Relaxed structures: Pm-3m RuAl(110) on Ia-3 Gd2O3(110)

6 cells of RuAl(110) on 1 of Gd2O3(110), with [001] along [1-1-1]; the film is strained by +3.9% and +3.9% in the plane and −2.6% along its normal. The learned potential PET-MAD placed the film on the substrate, for up to three pairs of terminations. DFT then relaxed up to 6 Å on each side of the interface, with the rest of the substrate held and the rest of the film rigid, and the same atoms of each slab alone.

The interface (36 Al, 40 Gd, 60 O and 36 Ru atoms), relaxed in r2SCAN+rVV10:
172
Lattice="9.281 0 0 -3.0936 8.7502 0 0 0 43.2" pbc="T T F"
O 5.227 0.868 6.89
O 5.501 8.121 6.93
Gd 1.771 5.185 6.962
O 3.972 5.198 7.008
O -0.416 5.6 7.12
Gd 4.447 2.975 7.157
O 2.098 3.131 7.234
Gd -1.784 7.336 7.161
Gd 7.387 1.198 7.313
O 6.569 3.303 7.296
Gd 4.451 6.703 8.509
O -0.764 8.646 8.489
O 2.084 6.516 8.631
Gd -1.507 4.33 8.746
O -0.491 2.303 8.782
Gd 1.518 8.736 8.81
O 6.686 6.398 8.917
Gd 1.705 2.024 9.09
O 6.862 0.111 9.155
O 4.056 2.179 9.157
O 4.108 5.671 10.531
Gd -1.333 7.495 10.512
O 6.68 3.291 10.553
O -0.475 5.331 10.642
Gd 7.919 1.392 10.719
Gd 1.743 5.739 10.728
O 2.074 3.516 10.79
O 0.865 0.794 10.891
Gd 4.456 3.443 10.95
O 0.834 7.917 10.875
O 3.95 8.743 12.239
Gd 7.54 4.512 12.321
O -2.355 6.801 12.334
O 3.833 1.873 12.464
Gd 1.547 2.188 12.559
Gd 4.641 6.563 12.559
O -0.739 2.502 12.653
O 2.355 6.324 12.784
Gd 1.741 8.613 12.796
O 5.331 4.383 12.878
Gd 7.928 0.957 14.215
O 2.238 3.554 14.287
O -0.856 5.189 14.3
O 1.01 0.875 14.381
Gd 4.447 3.007 14.453
Gd -1.741 7.382 14.453
O 0.489 7.807 14.525
O 5.699 1.107 14.619
O 5.177 7.485 14.606
Gd 1.353 5.606 14.691
O 5.448 4.3 16.028
O 8.271 2.14 16.122
Gd 1.353 2.325 16.11
Gd 4.641 0 16.348
Gd -1.547 4.375 16.348
O 2.605 6.7 16.253
O 3.582 2.05 16.442
Gd 4.835 6.426 16.585
O -2.083 6.61 16.572
O 0.739 4.45 16.667
Gd 4.835 3.144 18.004
O 1.01 1.265 18.089
O 0.489 7.643 18.076
O 5.699 0.943 18.17
Gd 7.928 1.368 18.242
Gd 1.741 5.743 18.242
O 5.177 7.875 18.314
O 7.043 3.562 18.395
O 3.95 5.196 18.408
Gd -1.741 7.794 18.48
O 0.869 4.363 19.813
Gd 4.429 0.143 19.875
O 3.839 2.427 19.916
O 6.896 6.245 20.048
Gd 1.55 2.174 20.136
Gd 4.628 6.581 20.154
O 2.348 6.886 20.241
Gd -1.33 4.238 20.335
O 8.539 1.932 20.411
O -0.874 8.739 20.406
O 5.375 0.827 21.827
Gd 1.781 5.361 21.829
Gd 4.479 3.039 22.034
O 4.119 5.269 21.983
O 5.262 7.92 21.975
O 6.721 3.45 22.104
O -0.454 5.515 22.133
Gd -1.797 7.379 22.059
O 2.112 3.16 22.152
Gd 7.532 1.234 22.384
O 2.333 0.094 23.291
Gd 1.42 8.672 23.686
Gd -1.442 4.432 23.762
O 2.091 6.519 23.768
Gd 4.431 6.694 23.778
O -0.528 2.333 23.932
Gd 1.747 2.023 24.006
O 6.718 6.322 23.986
O 4.141 2.173 24.063
O 6.755 0.082 24.364
Ru 1.768 6.417 26.032
Ru 4.496 2.122 26.112
Ru 8.222 2.207 26.091
Ru -1.743 6.421 26.151
Al 3.418 8.651 26.177
Al 3.333 4.423 26.421
Al 0.281 0.019 26.491
Al 6.33 4.056 26.498
Al 0.209 4.422 26.463
Ru 4.97 6.414 26.52
Al 0.093 8.493 26.468
Ru 1.816 2.224 26.657
Al 6.377 2.03 28.244
Al 0.188 6.45 28.292
Al 3.21 6.463 28.339
Ru 1.78 8.632 28.285
Ru 4.801 8.655 28.325
Ru 4.821 4.234 28.445
Ru -1.356 4.266 28.414
Ru 1.742 4.261 28.426
Al 3.408 2.022 28.508
Al 0.081 2.072 28.458
Al 6.448 6.442 28.495
Ru -1.343 8.618 28.46
Ru 1.737 2.06 30.449
Ru 7.88 2.065 30.444
Ru 1.729 6.443 30.414
Ru 4.811 6.452 30.429
Al 0.259 8.644 30.442
Al 3.273 8.616 30.421
Ru 4.893 2.073 30.457
Al 0.186 4.245 30.468
Al 3.281 4.251 30.481
Al 6.39 4.287 30.468
Ru -1.313 6.466 30.456
Al -2.943 8.637 30.455
Al 0.196 2.07 32.493
Al 3.29 2.07 32.493
Al 6.383 2.07 32.493
Ru -1.352 4.259 32.513
Ru 1.742 4.259 32.513
Ru 4.836 4.259 32.513
Al 0.196 6.445 32.493
Al 3.29 6.445 32.493
Al 6.383 6.445 32.493
Ru -1.352 8.634 32.513
Ru 1.742 8.634 32.513
Ru 4.836 8.634 32.513
Ru 1.744 2.069 34.52
Ru 4.837 2.069 34.52
Ru 7.931 2.069 34.52
Ru -1.35 6.444 34.52
Ru 1.744 6.444 34.52
Ru 4.838 6.444 34.52
Al 0.196 4.255 34.557
Al 3.29 4.255 34.557
Al 6.383 4.255 34.557
Al -2.898 8.63 34.557
Al 0.196 8.63 34.557
Al 3.289 8.63 34.557
Al 0.198 2.069 36.529
Al 3.291 2.069 36.529
Al 6.385 2.069 36.529
Ru -1.349 4.258 36.548
Ru 1.744 4.258 36.548
Ru 4.838 4.258 36.548
Al 0.197 6.444 36.529
Al 3.291 6.444 36.529
Al 6.385 6.444 36.529
Ru -1.349 8.633 36.548
Ru 1.744 8.633 36.548
Ru 4.838 8.633 36.548

The strained slab of Pm-3m RuAl(110) alone (36 Al and 36 Ru atoms), relaxed in r2SCAN+rVV10:
72
Lattice="9.281 0 0 -3.0936 8.7502 0 0 0 24" pbc="T T F"
Ru 1.69 2.108 6.874
Ru 4.784 2.108 6.874
Ru 7.878 2.108 6.874
Al 0.144 4.296 6.912
Al 3.237 4.296 6.912
Al 6.331 4.296 6.912
Ru -1.403 6.484 6.874
Ru 1.69 6.484 6.874
Ru 4.784 6.484 6.874
Al -2.95 8.671 6.912
Al 0.144 8.671 6.912
Al 3.237 8.671 6.912
Al 0.144 2.107 8.884
Al 3.237 2.107 8.884
Al 6.331 2.107 8.884
Ru -1.403 4.295 8.942
Ru 1.69 4.295 8.942
Ru 4.784 4.295 8.942
Al 0.144 6.482 8.884
Al 3.237 6.482 8.884
Al 6.331 6.482 8.884
Ru -1.403 8.67 8.942
Ru 1.69 8.67 8.942
Ru 4.784 8.67 8.942
Ru 1.69 2.108 10.945
Ru 4.784 2.108 10.945
Ru 7.878 2.108 10.945
Ru -1.403 6.483 10.945
Ru 1.69 6.483 10.945
Ru 4.784 6.483 10.945
Al 0.143 4.296 10.979
Al 3.237 4.296 10.979
Al 6.331 4.296 10.979
Al -2.95 8.671 10.979
Al 0.143 8.671 10.979
Al 3.237 8.671 10.979
Al 0.144 2.108 13.009
Al 3.237 2.108 13.009
Al 6.331 2.108 13.009
Ru -1.404 4.296 13.029
Ru 1.69 4.296 13.029
Ru 4.783 4.296 13.029
Al 0.144 6.483 13.009
Al 3.237 6.483 13.009
Al 6.331 6.483 13.009
Ru -1.404 8.671 13.029
Ru 1.69 8.671 13.029
Ru 4.784 8.671 13.029
Ru 1.692 2.106 15.037
Ru 4.785 2.106 15.037
Ru 7.879 2.106 15.037
Ru -1.402 6.482 15.037
Ru 1.692 6.482 15.037
Ru 4.785 6.482 15.037
Al 0.144 4.293 15.073
Al 3.237 4.293 15.073
Al 6.331 4.293 15.073
Al -2.95 8.668 15.073
Al 0.144 8.668 15.073
Al 3.237 8.668 15.073
Al 0.145 2.107 17.045
Al 3.239 2.107 17.045
Al 6.333 2.107 17.045
Al 0.145 6.482 17.045
Al 3.239 6.482 17.045
Al 6.333 6.482 17.045
Ru -1.401 4.296 17.064
Ru 1.692 4.296 17.064
Ru 4.786 4.296 17.064
Ru -1.402 8.671 17.064
Ru 1.692 8.671 17.064
Ru 4.786 8.671 17.064

The interface (36 Al, 40 Gd, 60 O and 36 Ru atoms), relaxed in r2SCAN+rVV10:
172
Lattice="9.281 0 0 -3.0936 8.7502 0 0 0 43.2" pbc="T T F"
O 3.855 2.333 6.931
O 0.876 4.303 6.865
Gd 4.344 0.209 7.065
O 6.716 5.975 7.096
O 2.48 7.079 7.145
Gd 1.564 2.264 7.239
Gd 4.66 6.597 7.254
O -0.645 2.017 7.437
Gd -1.237 4.229 7.401
O 2.286 0.023 7.466
Gd 1.751 5.41 8.559
O 5.322 0.85 8.847
O 4.087 5.288 8.836
Gd -1.749 7.345 8.849
O 5.312 7.934 8.772
Gd 4.469 3.035 8.94
O 2.132 3.162 9.14
O 6.683 3.417 9.071
O -0.466 5.474 9.084
Gd 7.563 1.28 9.171
O -0.739 8.64 10.484
O 2.097 6.539 10.563
Gd 4.433 6.73 10.609
O -0.471 2.337 10.741
Gd 4.632 0 10.834
Gd -1.538 4.38 10.822
O 6.663 6.421 10.883
Gd 1.75 2.035 11.048
O 6.93 0.077 11.14
O 4.095 2.215 11.057
Gd -1.353 7.519 12.422
O 6.676 3.268 12.494
O 4.104 5.64 12.507
O -0.489 5.319 12.588
Gd 7.928 1.368 12.66
O 2.084 3.5 12.732
Gd 1.741 5.743 12.66
O 0.856 0.821 12.826
O 0.856 7.937 12.813
Gd 4.447 3.418 12.898
O 3.95 8.743 14.235
Gd 7.54 4.512 14.317
O -2.355 6.801 14.33
O 3.833 1.873 14.46
Gd 1.547 2.188 14.555
O -0.739 2.502 14.649
Gd 4.641 6.563 14.555
O 2.355 6.324 14.779
Gd 1.741 8.613 14.792
O 5.331 4.383 14.874
Gd 7.928 0.957 16.211
O 2.238 3.554 16.283
O -0.856 5.189 16.296
O 1.01 0.875 16.377
Gd 4.447 3.007 16.449
Gd -1.741 7.382 16.449
O 0.489 7.807 16.521
O 5.699 1.107 16.615
O 5.177 7.485 16.602
Gd 1.353 5.606 16.687
O 5.448 4.3 18.024
O 8.271 2.14 18.119
Gd 1.353 2.325 18.106
O 2.605 6.7 18.249
Gd 4.641 0 18.343
Gd -1.547 4.375 18.343
O 3.582 2.05 18.438
Gd 4.835 6.426 18.581
O -2.083 6.61 18.568
O 0.739 4.45 18.663
Gd 4.845 3.158 19.956
O 0.486 7.651 20.078
O 5.699 0.967 20.182
O 1.003 1.35 20.154
O 5.179 7.909 20.224
Gd 7.932 1.415 20.263
Gd 1.73 5.741 20.256
O 7.047 3.611 20.431
O 3.923 5.194 20.372
Gd -1.769 7.839 20.427
O 3.754 2.45 21.801
Gd 4.435 0.15 21.895
O 0.93 4.42 21.983
O 6.943 6.261 21.959
Gd 4.632 6.577 22.095
Gd 1.508 2.207 22.235
O 2.368 6.924 22.241
O 2.254 0.059 22.405
O -0.752 2.126 22.357
Gd -1.318 4.318 22.488
O 5.436 8.198 23.273
Gd 4.517 3.113 23.752
Gd -1.836 7.53 23.818
O 5.194 0.95 23.896
Gd 1.794 5.453 23.876
Gd 7.408 1.125 24.032
O 4.187 5.331 23.96
O -0.512 5.734 24.116
O 6.703 3.424 24.244
O 2.327 3.184 24.415
Ru 4.842 1.048 26.147
Al 6.552 3.384 26.122
Ru 4.521 5.548 26.088
Al 2.965 3.088 26.227
Ru -1.052 5.54 26.173
Ru 1.516 0.894 26.378
Al 0.154 3.294 26.469
Al 0.182 7.808 26.463
Al 3.323 7.781 26.49
Ru 8.078 1.091 26.597
Ru 1.734 5.659 26.635
Al 6.246 7.486 26.567
Ru 4.795 3.265 28.187
Al 6.333 5.401 28.243
Al 3.267 1.098 28.335
Al 6.247 1.098 28.376
Ru 1.714 3.293 28.382
Ru 7.836 3.29 28.368
Al 0.25 1.054 28.547
Al 0.057 5.423 28.498
Al 3.377 5.402 28.463
Ru -1.375 7.605 28.463
Ru 1.711 7.615 28.454
Ru 4.78 7.598 28.515
Ru 4.781 1.081 30.432
Ru 7.864 1.093 30.438
Al 6.292 3.237 30.403
Al 3.314 3.281 30.413
Ru 1.758 1.114 30.469
Al 0.132 3.266 30.452
Ru -1.456 5.439 30.465
Ru 1.712 5.439 30.458
Ru 4.857 5.442 30.456
Al 0.156 7.632 30.492
Al 3.234 7.643 30.512
Al 6.363 7.681 30.499
Al 0.158 1.079 32.505
Al 3.252 1.079 32.505
Al 6.346 1.079 32.505
Ru 1.704 3.268 32.525
Ru 4.798 3.268 32.525
Ru 7.892 3.268 32.525
Al 0.159 5.454 32.505
Al 3.252 5.454 32.505
Al 6.346 5.454 32.505
Ru -1.389 7.643 32.525
Ru 1.704 7.643 32.525
Ru 4.798 7.643 32.525
Ru 1.706 1.078 34.532
Ru 4.8 1.078 34.532
Ru 7.894 1.078 34.532
Ru -1.387 5.453 34.532
Ru 1.706 5.453 34.532
Ru 4.8 5.453 34.532
Al 0.158 3.264 34.569
Al 3.252 3.264 34.569
Al 6.346 3.264 34.569
Al 0.158 7.639 34.569
Al 3.252 7.639 34.569
Al 6.346 7.639 34.569
Al 0.16 1.078 36.541
Al 3.254 1.078 36.541
Al 6.347 1.078 36.541
Al 0.16 5.453 36.541
Al 3.254 5.453 36.541
Al 6.347 5.453 36.541
Ru 1.707 3.268 36.559
Ru 4.801 3.268 36.559
Ru 7.894 3.268 36.559
Ru -1.387 7.643 36.559
Ru 1.707 7.643 36.559
Ru 4.801 7.643 36.559
